Relaxed point defects in H2Si5C5 (Cmc21)

Each is one defect in a periodic cell, named by the atoms that it adds and removes. Nearby atoms may have rearranged, and its site needn't be the most stable one. Unless it was free, the lattice is the bulk crystal's, which may come from another functional.

Si in place of one H atom (C60H23Si61, charge +3), loosely relaxed in r2SCAN+rVV10:
144
Lattice="0 0 8.7278 -9.2504 0 0 -4.6252 -17.8067 0" pbc="T T T"
Si -4.631 -14.246 0.015
Si -10.795 -8.14 0
Si -7.71 -8.139 0
Si -7.702 -5.073 0.017
Si -4.626 -5.057 0.007
Si -1.55 -5.074 0.017
Si -7.707 -1.998 0.014
Si -4.626 -1.971 0.017
Si -1.543 -1.997 0.014
C -12.339 -14.305 1.073
C -9.256 -14.324 1.056
C -6.174 -14.305 1.073
C -9.254 -11.221 1.078
C -6.172 -11.215 1.078
C -3.087 -11.216 1.078
C -9.253 -8.137 1.087
C -6.169 -8.133 1.086
C -3.087 -8.133 1.086
C -9.252 -5.052 1.099
C -6.165 -5.046 1.103
C -3.087 -5.046 1.102
C -9.25 -2.012 1.061
C -6.17 -1.997 1.067
C -3.08 -1.997 1.066
H -12.379 -17.064 1.347
H -9.256 -17.074 1.337
H -6.129 -17.062 1.347
H -9.251 -1.096 1.674
H -6.174 -1.085 1.688
H -3.079 -1.085 1.688
Si -12.325 -15.816 2.17
Si -9.256 -15.835 2.172
Si -6.186 -15.817 2.171
Si -9.255 -12.75 2.162
Si -12.332 -12.738 2.17
Si -6.179 -12.738 2.17
Si -9.254 -9.673 2.176
Si -6.171 -9.668 2.177
Si -3.086 -9.669 2.176
Si -9.252 -6.603 2.18
Si -6.163 -6.6 2.182
Si -3.09 -6.6 2.182
Si -9.25 -3.518 2.174
Si -6.155 -3.508 2.183
Si -3.097 -3.508 2.183
C -10.8 -15.806 3.235
C -7.712 -15.807 3.234
C -4.63 -12.754 3.25
C -4.63 -15.829 3.263
C -10.795 -12.76 3.256
C -7.716 -12.76 3.256
C -10.795 -9.674 3.263
C -7.712 -9.674 3.263
C -4.628 -9.673 3.263
C -10.794 -6.589 3.267
C -7.71 -6.589 3.267
C -4.626 -6.59 3.273
C -7.715 -3.483 3.275
C -4.626 -3.497 3.281
C -1.537 -3.485 3.273
H -4.625 -0.733 3.516
H -1.137 -0.567 3.736
H -8.111 -0.557 3.75
H -10.77 -16.716 3.86
H -7.745 -16.717 3.86
Si -4.631 -17.317 4.302
Si -10.784 -14.283 4.345
Si -7.729 -14.283 4.345
Si -4.63 -14.253 4.35
Si -10.792 -11.206 4.352
Si -7.717 -11.206 4.352
Si -4.63 -11.2 4.352
Si -10.794 -8.139 4.364
Si -7.711 -8.139 4.364
Si -4.628 -8.134 4.361
Si -7.708 -5.084 4.38
Si -4.627 -5.059 4.363
Si -1.544 -5.085 4.38
Si -4.626 -1.968 4.355
Si -7.724 -2.128 4.498
Si -1.527 -2.13 4.496
C -12.342 -14.29 5.429
C -9.256 -14.308 5.44
C -6.171 -14.291 5.428
C -9.254 -11.223 5.444
C -6.172 -11.213 5.439
C -3.087 -11.213 5.438
C -9.253 -8.144 5.45
C -6.169 -8.131 5.449
C -3.086 -8.132 5.449
C -6.167 -1.964 5.43
C -3.084 -1.965 5.429
H -12.761 -17.029 5.522
H -5.738 -17.037 5.516
C -9.251 -5.077 5.46
C -6.168 -5.046 5.455
C -3.085 -5.047 5.454
C -9.251 -2.074 5.514
H -9.257 -17.076 5.657
H -6.173 -1.086 6.093
H -3.076 -1.087 6.093
H -9.253 -1.243 6.238
Si -9.257 -15.846 6.502
Si -9.256 -12.751 6.533
Si -12.336 -12.718 6.543
Si -6.175 -12.717 6.543
Si -9.253 -9.679 6.541
Si -6.172 -9.666 6.541
Si -3.085 -9.666 6.542
Si -6.168 -6.601 6.549
Si -3.086 -6.602 6.549
Si -12.357 -15.696 6.593
Si -6.158 -15.692 6.596
Si -9.252 -6.624 6.555
Si -9.252 -3.613 6.616
Si -6.164 -3.536 6.566
Si -3.086 -3.537 6.565
C -10.807 -15.85 7.558
C -7.706 -15.852 7.557
C -4.632 -15.801 7.603
C -10.799 -12.764 7.623
C -7.712 -12.764 7.623
C -4.63 -12.749 7.624
C -10.795 -9.678 7.628
C -7.711 -9.678 7.629
C -4.629 -9.669 7.626
C -10.795 -6.596 7.639
C -7.709 -6.595 7.639
C -4.627 -6.584 7.636
C -7.7 -3.525 7.648
C -4.624 -3.491 7.634
C -1.552 -3.525 7.65
H -7.724 -0.768 7.877
H -1.525 -0.768 7.876
H -4.625 -0.74 7.892
H -10.833 -16.747 8.195
H -7.679 -16.747 8.197
H -4.636 -16.696 8.242
Si -10.798 -14.29 8.71
Si -7.714 -14.289 8.71
Si -10.795 -11.207 8.72
Si -7.714 -11.207 8.72
Si -4.629 -11.193 8.723
Si -4.628 -8.131 8.726

Si in place of one H atom (C60H23Si61, charge -1), loosely relaxed in r2SCAN+rVV10:
144
Lattice="0 0 8.7278 -9.2504 0 0 -4.6252 -17.8067 0" pbc="T T T"
Si -10.797 -14.263 0.007
Si -4.626 -14.285 0.012
Si -10.796 -11.207 0.001
Si -7.711 -11.207 0.001
Si -4.627 -11.21 0
Si -10.795 -8.141 0.002
Si -7.711 -8.141 0.003
Si -4.627 -8.141 0.002
Si -7.71 -5.075 0.005
Si -4.628 -5.071 0.003
Si -1.545 -5.076 0.005
Si -7.716 -2.016 0.009
Si -4.628 -2.009 0.007
Si -1.54 -2.015 0.008
C -12.335 -14.263 1.089
C -9.252 -14.263 1.083
C -6.178 -14.259 1.079
C -9.253 -11.201 1.088
C -6.169 -11.201 1.088
C -3.086 -11.202 1.088
C -9.253 -8.14 1.09
C -6.169 -8.135 1.091
C -3.086 -8.136 1.09
C -9.252 -5.075 1.09
C -6.168 -5.07 1.093
C -3.087 -5.07 1.091
C -9.254 -2.037 1.066
C -6.171 -2.032 1.057
C -3.084 -2.032 1.056
H -9.262 -17.015 1.324
H -6.171 -17.033 1.339
H -12.362 -17.037 1.355
H -9.253 -1.12 1.678
H -6.173 -1.116 1.669
H -3.084 -1.115 1.665
Si -12.361 -15.788 2.182
Si -9.261 -15.783 2.176
Si -6.168 -15.785 2.167
Si -12.34 -12.733 2.188
Si -9.253 -12.738 2.181
Si -6.168 -12.734 2.187
Si -9.253 -9.675 2.184
Si -6.167 -9.672 2.183
Si -3.089 -9.673 2.183
Si -9.254 -6.611 2.184
Si -6.169 -6.605 2.185
Si -3.086 -6.606 2.184
Si -9.253 -3.545 2.188
Si -6.17 -3.535 2.186
Si -3.084 -3.535 2.187
C -10.806 -15.772 3.227
C -7.714 -15.769 3.221
C -4.648 -15.741 3.22
C -10.793 -12.738 3.267
C -7.713 -12.736 3.27
C -4.628 -12.716 3.279
C -10.796 -9.675 3.272
C -7.71 -9.674 3.271
C -4.627 -9.658 3.273
C -10.795 -6.616 3.271
C -7.711 -6.613 3.272
C -4.627 -6.596 3.274
C -7.711 -3.556 3.266
C -1.545 -3.563 3.267
C -4.627 -3.523 3.27
H -7.721 -0.823 3.518
H -4.629 -0.766 3.54
H -1.55 -0.847 3.486
H -10.785 -16.682 3.848
H -7.726 -16.684 3.835
Si -10.796 -14.271 4.365
Si -7.713 -14.268 4.366
Si -4.627 -14.271 4.377
Si -10.798 -11.213 4.366
Si -7.709 -11.211 4.366
Si -4.628 -11.191 4.367
Si -10.795 -8.147 4.365
Si -7.711 -8.146 4.366
Si -4.627 -8.134 4.367
Si -7.712 -5.085 4.367
Si -4.628 -5.063 4.367
Si -1.543 -5.089 4.367
Si -7.715 -2.046 4.377
Si -4.627 -2.003 4.379
Si -1.543 -2.048 4.371
Si -4.66 -16.966 4.635
C -12.326 -14.256 5.444
C -9.254 -14.285 5.445
C -6.178 -14.237 5.441
C -9.255 -2.113 5.423
C -6.171 -2.037 5.427
C -3.083 -2.034 5.429
C -9.254 -11.209 5.451
C -6.168 -11.191 5.455
C -3.088 -11.197 5.455
C -9.253 -8.15 5.454
C -6.17 -8.131 5.455
C -3.085 -8.134 5.455
C -9.253 -5.102 5.455
C -6.169 -5.068 5.456
C -3.086 -5.067 5.456
H -6.481 -16.985 5.621
H -11.909 -17.037 5.732
H -9.265 -17.033 5.736
H -6.187 -1.117 6.033
H -3.067 -1.113 6.032
H -9.255 -1.221 6.067
Si -12.361 -15.811 6.506
Si -6.131 -15.772 6.511
Si -12.33 -12.737 6.544
Si -9.256 -12.747 6.542
Si -6.175 -12.727 6.545
Si -9.252 -9.681 6.547
Si -6.167 -9.668 6.547
Si -3.089 -9.672 6.547
Si -9.254 -6.623 6.548
Si -6.169 -6.603 6.548
Si -3.085 -6.604 6.547
Si -9.257 -15.791 6.573
Si -9.253 -3.582 6.556
Si -6.171 -3.536 6.554
Si -3.084 -3.534 6.554
C -7.691 -15.754 7.591
C -4.623 -15.808 7.636
C -10.808 -15.743 7.612
C -10.793 -12.732 7.635
C -7.715 -12.731 7.633
C -4.627 -12.745 7.633
C -10.795 -9.67 7.636
C -7.711 -9.669 7.635
C -4.628 -9.67 7.637
C -10.795 -6.607 7.637
C -7.711 -6.606 7.638
C -4.627 -6.603 7.636
C -7.712 -3.542 7.638
C -4.628 -3.534 7.636
C -1.544 -3.542 7.638
H -7.722 -0.786 7.885
H -4.627 -0.776 7.891
H -1.532 -0.786 7.884
H -10.821 -16.66 8.223
H -7.675 -16.669 8.207
H -4.64 -16.712 8.26
Si -7.71 -14.263 8.727

C in place of one H atom (C61H23Si60, charge +3), loosely relaxed in r2SCAN+rVV10:
144
Lattice="0 0 8.7278 -9.2504 0 0 -4.6252 -17.8067 0" pbc="T T T"
C -9.216 -14.273 1.049
C -6.166 -2.053 1.024
C -9.241 -2.021 1.039
C -3.079 -2.017 1.048
C -12.287 -14.302 1.087
C -6.134 -14.287 1.086
C -9.228 -11.219 1.079
C -6.146 -11.218 1.083
C -3.061 -11.226 1.081
C -9.234 -8.143 1.076
C -6.15 -8.144 1.074
C -3.066 -8.144 1.075
C -9.238 -5.062 1.072
C -6.156 -5.07 1.071
C -3.07 -5.062 1.072
H -12.347 -17.096 1.286
H -6.073 -17.054 1.33
H -6.222 -1.15 1.64
H -9.24 -1.114 1.663
H -3.061 -1.115 1.687
Si -12.422 -15.837 2.066
Si -6.08 -15.809 2.148
Si -9.003 -15.666 2.109
Si -12.313 -12.738 2.182
Si -9.217 -12.705 2.198
Si -6.136 -12.733 2.179
Si -9.231 -9.666 2.175
Si -6.149 -9.67 2.172
Si -3.064 -9.672 2.171
Si -9.236 -6.605 2.166
Si -6.158 -6.611 2.163
Si -3.063 -6.607 2.163
Si -9.24 -3.531 2.162
Si -6.181 -3.547 2.155
Si -3.051 -3.534 2.158
C -10.343 -16.737 2.713
H -5.787 -0.021 2.728
C -7.617 -15.821 3.222
C -4.611 -6.61 3.247
C -4.616 -3.528 3.231
C -4.574 -15.807 3.261
C -10.767 -12.775 3.262
C -7.681 -12.759 3.265
C -4.597 -12.761 3.268
C -10.774 -9.684 3.259
C -7.689 -9.68 3.26
C -4.605 -9.682 3.258
C -10.778 -6.602 3.255
C -7.694 -6.603 3.255
C -7.699 -3.521 3.255
C -1.53 -3.518 3.255
H -7.707 -0.762 3.508
H -1.524 -0.753 3.511
C -10.997 -15.989 3.647
H -7.675 -16.739 3.826
H -4.606 -16.74 3.845
Si -7.703 -5.074 4.347
Si -1.524 -5.072 4.345
Si -7.719 -2.007 4.346
Si -1.513 -1.997 4.343
H -11.566 -16.59 4.372
Si -7.671 -14.257 4.376
Si -4.596 -14.27 4.379
Si -10.803 -14.22 4.435
Si -10.771 -11.199 4.363
Si -7.684 -11.198 4.36
Si -4.601 -11.204 4.356
Si -10.774 -8.139 4.352
Si -7.693 -8.138 4.353
Si -4.608 -8.146 4.354
Si -4.612 -5.117 4.363
Si -4.613 -2.277 4.519
C -9.224 -14.319 5.436
C -6.142 -14.308 5.444
C -9.228 -11.224 5.443
C -6.143 -11.219 5.442
C -3.061 -11.218 5.446
C -9.234 -8.144 5.44
C -6.15 -8.144 5.439
C -3.066 -8.143 5.439
C -9.239 -5.066 5.436
C -6.154 -5.069 5.435
C -3.07 -5.067 5.436
C -9.241 -2.016 5.409
C -6.161 -1.991 5.394
C -3.069 -1.994 5.398
C -12.331 -14.289 5.488
H -9.213 -17.064 5.696
H -6.133 -17.062 5.709
H -12.379 -17.075 5.793
H -9.241 -1.111 6.037
H -6.101 -1.118 6.058
H -3.131 -1.116 6.056
Si -9.228 -12.74 6.539
Si -6.138 -12.739 6.534
Si -9.231 -9.672 6.538
Si -6.146 -9.673 6.537
Si -3.064 -9.67 6.539
Si -9.237 -6.607 6.53
Si -6.155 -6.615 6.536
Si -3.066 -6.614 6.536
Si -9.244 -3.536 6.523
Si -12.333 -15.816 6.599
Si -9.223 -15.836 6.554
Si -6.141 -15.829 6.552
Si -12.32 -12.728 6.555
Si -6.166 -3.566 6.552
Si -3.061 -3.563 6.553
C -10.763 -15.811 7.609
C -7.685 -15.801 7.608
C -4.619 -15.791 7.631
C -10.768 -12.759 7.629
C -7.683 -12.752 7.619
C -4.604 -12.748 7.636
C -10.772 -9.682 7.625
C -7.689 -9.68 7.623
C -4.606 -9.678 7.625
C -10.777 -6.602 7.62
C -7.695 -6.605 7.619
C -4.61 -6.601 7.619
C -7.706 -3.526 7.605
C -4.613 -3.519 7.609
C -1.528 -3.515 7.615
H -7.683 -0.767 7.875
H -4.624 -0.757 7.89
H -1.544 -0.758 7.875
H -10.764 -16.727 8.225
H -7.67 -16.718 8.225
H -4.63 -16.714 8.233
Si -10.774 -14.287 8.694
Si -7.638 -14.27 8.686
Si -4.609 -14.271 8.714
Si -10.772 -11.205 8.72
Si -7.683 -11.201 8.718
Si -4.607 -11.199 8.724
Si -10.775 -8.139 8.716
Si -7.693 -8.14 8.716
Si -4.608 -8.138 8.717
Si -7.699 -5.076 8.71
Si -4.613 -5.074 8.716
Si -1.527 -5.072 8.713
Si -7.709 -2.014 8.705
Si -4.616 -2.008 8.721
Si -1.532 -1.995 8.719

C in place of one H atom (C61H23Si60, charge -1, atomic moments summing to 0.9 μB), loosely relaxed in r2SCAN+rVV10:
144
Lattice="0 0 8.7278 -9.2504 0 0 -4.6252 -17.8067 0" pbc="T T T"
Si -7.707 -1.995 0.006
Si -4.624 -1.997 0.005
Si -1.541 -1.995 0.006
C -12.342 -14.295 1.081
C -9.25 -14.274 1.087
C -6.16 -14.29 1.079
C -9.251 -11.201 1.086
C -6.165 -11.211 1.086
C -3.086 -11.212 1.085
C -9.25 -8.133 1.088
C -6.167 -8.135 1.087
C -3.083 -8.135 1.087
C -9.25 -5.059 1.085
C -6.167 -5.06 1.086
C -3.083 -5.06 1.086
C -9.249 -2.021 1.057
C -6.165 -2.022 1.055
C -3.083 -2.022 1.056
H -9.25 -17.025 1.33
H -12.326 -17.052 1.359
H -6.179 -17.047 1.352
H -9.25 -1.109 1.675
H -6.166 -1.108 1.671
H -3.083 -1.108 1.67
Si -12.337 -15.811 2.197
Si -9.251 -15.797 2.186
Si -6.169 -15.807 2.193
Si -12.344 -12.758 2.181
Si -6.157 -12.757 2.181
Si -9.251 -12.746 2.176
Si -9.25 -9.674 2.181
Si -6.164 -9.678 2.178
Si -3.086 -9.678 2.178
Si -9.25 -6.597 2.177
Si -6.166 -6.597 2.178
Si -3.083 -6.598 2.177
Si -9.249 -3.522 2.182
Si -6.167 -3.522 2.183
Si -3.082 -3.522 2.183
C -10.79 -15.781 3.236
C -7.711 -15.78 3.236
C -4.627 -15.822 3.266
C -10.794 -12.741 3.26
C -7.708 -12.741 3.261
C -4.625 -12.732 3.278
C -10.794 -9.669 3.269
C -7.707 -9.669 3.269
C -4.625 -9.662 3.271
C -10.792 -6.595 3.268
C -7.708 -6.595 3.268
C -4.625 -6.591 3.268
C -7.708 -3.521 3.265
C -4.625 -3.52 3.264
C -1.541 -3.521 3.264
H -7.697 -0.773 3.508
H -4.623 -0.77 3.52
H -1.551 -0.774 3.506
H -10.796 -16.685 3.865
H -7.703 -16.686 3.862
Si -10.793 -14.276 4.364
Si -7.709 -14.275 4.364
Si -4.627 -14.292 4.388
Si -10.796 -11.215 4.359
Si -7.705 -11.215 4.359
Si -4.625 -11.206 4.362
Si -10.793 -8.135 4.36
Si -7.708 -8.135 4.36
Si -4.625 -8.132 4.361
Si -7.708 -5.056 4.36
Si -4.624 -5.056 4.361
Si -1.541 -5.056 4.359
Si -7.709 -1.989 4.366
Si -4.624 -1.998 4.372
Si -1.54 -1.989 4.365
C -4.641 -16.457 4.549
C -12.317 -14.272 5.44
C -9.251 -14.275 5.44
C -6.185 -14.271 5.44
C -9.251 -11.205 5.446
C -9.25 -8.132 5.45
C -9.25 -5.057 5.45
C -9.25 -2.018 5.416
C -6.166 -2.026 5.418
C -3.083 -2.026 5.418
C -6.167 -11.205 5.453
C -3.084 -11.206 5.453
C -6.167 -8.132 5.451
C -3.084 -8.132 5.452
C -6.167 -5.06 5.451
C -3.082 -5.06 5.451
H -9.245 -17.024 5.727
H -11.987 -17.171 5.838
H -6.519 -17.194 5.865
H -9.252 -1.082 6
H -6.169 -1.108 6.027
H -3.079 -1.108 6.026
Si -12.354 -15.873 6.463
Si -6.136 -15.88 6.451
Si -12.325 -12.758 6.543
Si -6.177 -12.757 6.543
Si -9.252 -12.748 6.543
Si -9.251 -9.674 6.541
Si -6.167 -9.675 6.543
Si -3.084 -9.675 6.543
Si -9.25 -6.595 6.541
Si -6.167 -6.597 6.542
Si -3.083 -6.597 6.542
Si -9.25 -3.515 6.544
Si -6.166 -3.522 6.546
Si -3.082 -3.522 6.546
Si -9.246 -15.786 6.573
C -4.623 -15.835 7.568
C -10.806 -15.749 7.593
C -7.687 -15.745 7.588
C -4.626 -12.761 7.626
C -10.789 -12.736 7.637
C -7.712 -12.733 7.636
C -10.792 -9.668 7.633
C -7.709 -9.667 7.632
C -4.625 -9.675 7.634
C -10.791 -6.596 7.632
C -7.709 -6.595 7.632
C -4.625 -6.598 7.633
C -7.708 -3.52 7.63
C -4.624 -3.522 7.63
C -1.541 -3.52 7.63
H -7.705 -0.771 7.883
H -4.623 -0.768 7.884
H -1.542 -0.772 7.882
H -10.808 -16.667 8.204
H -7.687 -16.664 8.199
H -4.623 -16.727 8.212
Si -10.795 -14.284 8.725
Si -7.704 -14.283 8.723
Si -4.625 -14.326 8.703
Si -10.793 -11.211 8.726
Si -7.708 -11.21 8.725
Si -4.625 -11.226 8.72
Si -10.792 -8.135 8.724
Si -7.709 -8.135 8.724
Si -4.625 -8.14 8.725
Si -7.708 -5.058 8.723
Si -4.625 -5.059 8.725
Si -1.541 -5.058 8.723

C in place of one H atom (C61H23Si60, charge -3), loosely relaxed in r2SCAN+rVV10:
144
Lattice="0 0 8.7278 -9.2504 0 0 -4.6252 -17.8067 0" pbc="T T T"
Si -10.779 -14.294 0.007
Si -7.734 -14.296 0.005
Si -4.632 -14.291 0.009
Si -10.791 -11.21 0
Si -7.714 -11.212 -0.001
Si -4.628 -11.216 0.002
Si -7.695 -5.057 -0.001
Si -1.547 -5.055 0
Si -7.67 -2.016 0.007
Si -1.57 -2.015 0.007
Si -4.617 -1.102 0.503
C -9.245 -2.035 1.029
C -9.231 -17.274 1.124
C -12.335 -14.287 1.079
C -9.256 -14.262 1.094
C -6.18 -14.289 1.08
C -9.253 -11.193 1.089
C -6.17 -11.208 1.089
C -3.085 -11.207 1.088
C -9.249 -8.134 1.083
C -6.166 -8.145 1.087
C -3.082 -8.144 1.087
C -9.246 -5.066 1.084
C -6.16 -5.074 1.086
C -3.082 -5.075 1.086
C -6.207 -1.963 1.143
C -3.032 -1.964 1.144
H -12.383 -17.039 1.36
H -6.13 -17.043 1.363
H -9.245 -1.12 1.643
H -6.522 -1.191 1.869
H -2.718 -1.192 1.87
Si -9.258 -15.893 2.136
Si -12.321 -15.809 2.199
Si -6.197 -15.814 2.2
Si -12.333 -12.756 2.176
Si -6.179 -12.756 2.175
Si -9.253 -12.748 2.172
Si -9.252 -9.669 2.178
Si -6.169 -9.676 2.18
Si -3.082 -9.674 2.179
Si -9.246 -6.596 2.173
Si -6.162 -6.595 2.172
Si -3.084 -6.596 2.172
Si -9.246 -3.519 2.176
Si -6.149 -3.517 2.16
Si -3.093 -3.518 2.161
C -4.633 -15.761 3.239
C -10.797 -15.746 3.254
C -7.72 -15.749 3.26
C -10.797 -12.729 3.268
C -7.712 -12.731 3.269
C -4.629 -12.74 3.262
C -10.792 -9.668 3.271
C -7.71 -9.669 3.27
C -4.625 -9.676 3.268
C -10.786 -6.607 3.261
C -7.709 -6.606 3.261
C -4.623 -6.614 3.265
C -7.703 -3.53 3.263
C -4.621 -3.548 3.262
C -1.538 -3.532 3.261
H -4.621 -0.806 3.498
H -7.731 -0.777 3.563
H -1.51 -0.777 3.564
H -10.786 -16.663 3.863
H -7.736 -16.666 3.868
H -4.633 -16.673 3.858
Si -10.8 -14.269 4.366
Si -7.713 -14.27 4.37
Si -4.628 -14.275 4.368
Si -10.792 -11.21 4.36
Si -7.712 -11.212 4.361
Si -4.628 -11.215 4.36
Si -10.791 -8.134 4.359
Si -7.707 -8.132 4.359
Si -4.624 -8.139 4.359
Si -7.702 -5.064 4.357
Si -4.622 -5.07 4.361
Si -1.54 -5.064 4.356
Si -7.698 -2.022 4.389
Si -4.621 -2.019 4.367
Si -1.543 -2.023 4.388
C -9.258 -14.251 5.442
C -6.166 -8.143 5.449
C -3.082 -8.143 5.449
C -9.247 -5.071 5.448
C -6.174 -5.081 5.434
C -3.068 -5.081 5.434
C -6.159 -2.052 5.427
C -3.083 -2.053 5.425
C -9.246 -2.047 5.431
C -12.345 -14.261 5.456
C -6.165 -14.26 5.455
C -9.253 -11.2 5.451
C -6.168 -11.205 5.452
C -3.087 -11.207 5.451
C -9.249 -8.135 5.451
H -12.363 -17.017 5.683
H -9.262 -17 5.66
H -6.155 -17.015 5.679
H -9.247 -1.135 6.047
H -6.134 -1.147 6.055
H -3.107 -1.148 6.054
Si -12.337 -15.796 6.545
Si -9.258 -15.785 6.529
Si -6.18 -15.795 6.543
Si -9.255 -12.741 6.545
Si -9.251 -9.671 6.542
Si -6.166 -9.675 6.542
Si -3.084 -9.675 6.542
Si -9.247 -6.594 6.543
Si -6.157 -6.596 6.54
Si -3.088 -6.597 6.54
Si -12.338 -12.746 6.552
Si -6.173 -12.744 6.55
Si -9.247 -3.537 6.563
Si -6.11 -3.543 6.582
Si -3.132 -3.543 6.582
C -10.798 -15.766 7.568
C -7.718 -15.765 7.563
C -4.633 -15.778 7.593
C -10.797 -12.734 7.638
C -7.714 -12.735 7.637
C -4.631 -12.742 7.643
C -10.793 -9.669 7.633
C -7.709 -9.67 7.633
C -4.625 -9.684 7.634
C -10.79 -6.602 7.632
C -7.704 -6.602 7.631
C -4.621 -6.633 7.637
C -4.621 -3.63 7.588
C -7.697 -3.538 7.626
C -1.546 -3.537 7.627
H -4.618 -0.998 7.741
H -7.692 -0.793 7.87
H -1.547 -0.792 7.871
H -4.635 -16.689 8.21
H -10.703 -16.639 8.249
H -7.819 -16.636 8.248
Si -10.793 -8.134 8.724
Si -7.705 -8.133 8.724
Si -4.623 -8.143 8.721
Si -4.621 -5.033 8.694

C in place of one H atom (C61H23Si60, charge +2, atomic moments summing to 0.5 μB), loosely relaxed in r2SCAN+rVV10:
144
Lattice="0 0 8.7278 -9.2504 0 0 -4.6252 -17.8067 0" pbc="T T T"
C -9.251 -2.022 1.039
C -6.178 -2.042 1.023
C -3.089 -2.018 1.047
C -12.307 -14.305 1.092
C -9.223 -14.295 1.078
C -6.139 -14.276 1.076
C -9.228 -11.219 1.08
C -6.144 -11.211 1.079
C -3.06 -11.222 1.084
C -9.237 -8.142 1.078
C -6.153 -8.139 1.077
C -3.069 -8.142 1.079
C -9.245 -5.062 1.074
C -6.162 -5.064 1.073
C -3.077 -5.061 1.075
H -12.441 -17.048 1.323
H -6.155 -17.027 1.342
H -6.229 -1.115 1.608
H -9.244 -1.108 1.655
H -3.078 -1.113 1.68
Si -12.419 -15.822 2.169
Si -6.112 -15.782 2.168
Si -9.009 -15.705 2.166
Si -12.312 -12.751 2.179
Si -9.218 -12.723 2.192
Si -6.137 -12.733 2.176
Si -9.233 -9.675 2.175
Si -6.149 -9.672 2.173
Si -3.065 -9.679 2.174
Si -9.241 -6.607 2.168
Si -6.162 -6.607 2.165
Si -3.069 -6.608 2.165
Si -9.249 -3.528 2.162
Si -6.19 -3.532 2.155
Si -3.06 -3.53 2.158
C -10.168 -16.941 2.621
H -5.432 -0.173 2.925
C -4.625 -3.52 3.234
C -7.61 -15.755 3.268
C -4.643 -15.779 3.262
C -10.763 -12.78 3.261
C -4.6 -12.753 3.268
C -7.679 -12.744 3.267
C -10.774 -9.685 3.262
C -7.69 -9.673 3.262
C -4.607 -9.677 3.261
C -10.783 -6.603 3.257
C -7.699 -6.599 3.257
C -4.616 -6.605 3.251
C -7.708 -3.52 3.256
C -1.539 -3.519 3.255
C -10.986 -16.008 3.409
H -7.723 -0.763 3.506
H -1.535 -0.756 3.509
H -7.644 -16.68 3.859
H -4.652 -16.704 3.86
H -11.401 -16.549 4.275
Si -7.71 -5.07 4.346
Si -1.531 -5.072 4.346
Si -7.73 -1.999 4.344
Si -1.522 -1.995 4.342
Si -10.762 -14.29 4.374
Si -4.605 -14.273 4.374
Si -7.658 -14.241 4.391
Si -10.77 -11.218 4.357
Si -7.686 -11.2 4.36
Si -4.602 -11.21 4.357
Si -10.777 -8.144 4.354
Si -7.696 -8.138 4.354
Si -4.611 -8.146 4.356
Si -4.619 -5.11 4.364
Si -4.623 -2.259 4.516
C -12.305 -14.311 5.445
C -9.217 -14.306 5.438
C -9.23 -11.222 5.444
C -6.144 -11.212 5.446
C -3.059 -11.223 5.444
C -9.237 -8.142 5.443
C -6.153 -8.14 5.442
C -3.069 -8.143 5.442
C -9.247 -5.066 5.437
C -6.162 -5.067 5.436
C -3.077 -5.066 5.437
C -9.251 -2.018 5.411
C -6.172 -1.993 5.397
C -3.076 -1.994 5.399
C -6.135 -14.28 5.466
H -9.217 -17.052 5.688
H -6.144 -17.039 5.702
H -12.345 -17.075 5.757
H -9.25 -1.108 6.032
H -6.119 -1.111 6.052
H -3.131 -1.112 6.053
Si -12.307 -12.752 6.54
Si -9.23 -12.749 6.54
Si -6.136 -12.736 6.547
Si -9.234 -9.678 6.537
Si -6.148 -9.675 6.539
Si -3.064 -9.681 6.538
Si -9.242 -6.607 6.532
Si -6.159 -6.613 6.538
Si -3.071 -6.614 6.538
Si -9.252 -3.534 6.524
Si -12.32 -15.821 6.574
Si -9.224 -15.824 6.55
Si -6.138 -15.811 6.555
Si -6.174 -3.562 6.552
Si -3.071 -3.56 6.553
C -10.763 -15.81 7.606
C -7.685 -15.795 7.606
C -4.608 -15.79 7.615
C -10.767 -12.767 7.635
C -7.688 -12.748 7.626
C -4.595 -12.749 7.63
C -10.774 -9.682 7.627
C -7.692 -9.678 7.624
C -4.605 -9.676 7.625
C -10.782 -6.603 7.624
C -7.7 -6.603 7.622
C -4.615 -6.601 7.622
C -7.714 -3.527 7.606
C -4.622 -3.52 7.61
C -1.538 -3.516 7.616
H -7.704 -0.773 7.863
H -4.627 -0.761 7.881
H -1.553 -0.761 7.873
H -10.765 -16.719 8.231
H -7.671 -16.71 8.224
H -4.61 -16.704 8.23
Si -10.784 -14.304 8.719
Si -7.654 -14.273 8.701
Si -4.599 -14.276 8.719
Si -10.773 -11.216 8.721
Si -7.686 -11.206 8.72
Si -4.6 -11.207 8.721
Si -10.778 -8.145 8.719
Si -7.696 -8.143 8.717
Si -4.61 -8.142 8.719
Si -7.706 -5.073 8.711
Si -4.619 -5.071 8.716
Si -1.534 -5.07 8.714
Si -7.718 -2.009 8.705
Si -4.629 -2.003 8.721
Si -1.541 -1.993 8.721
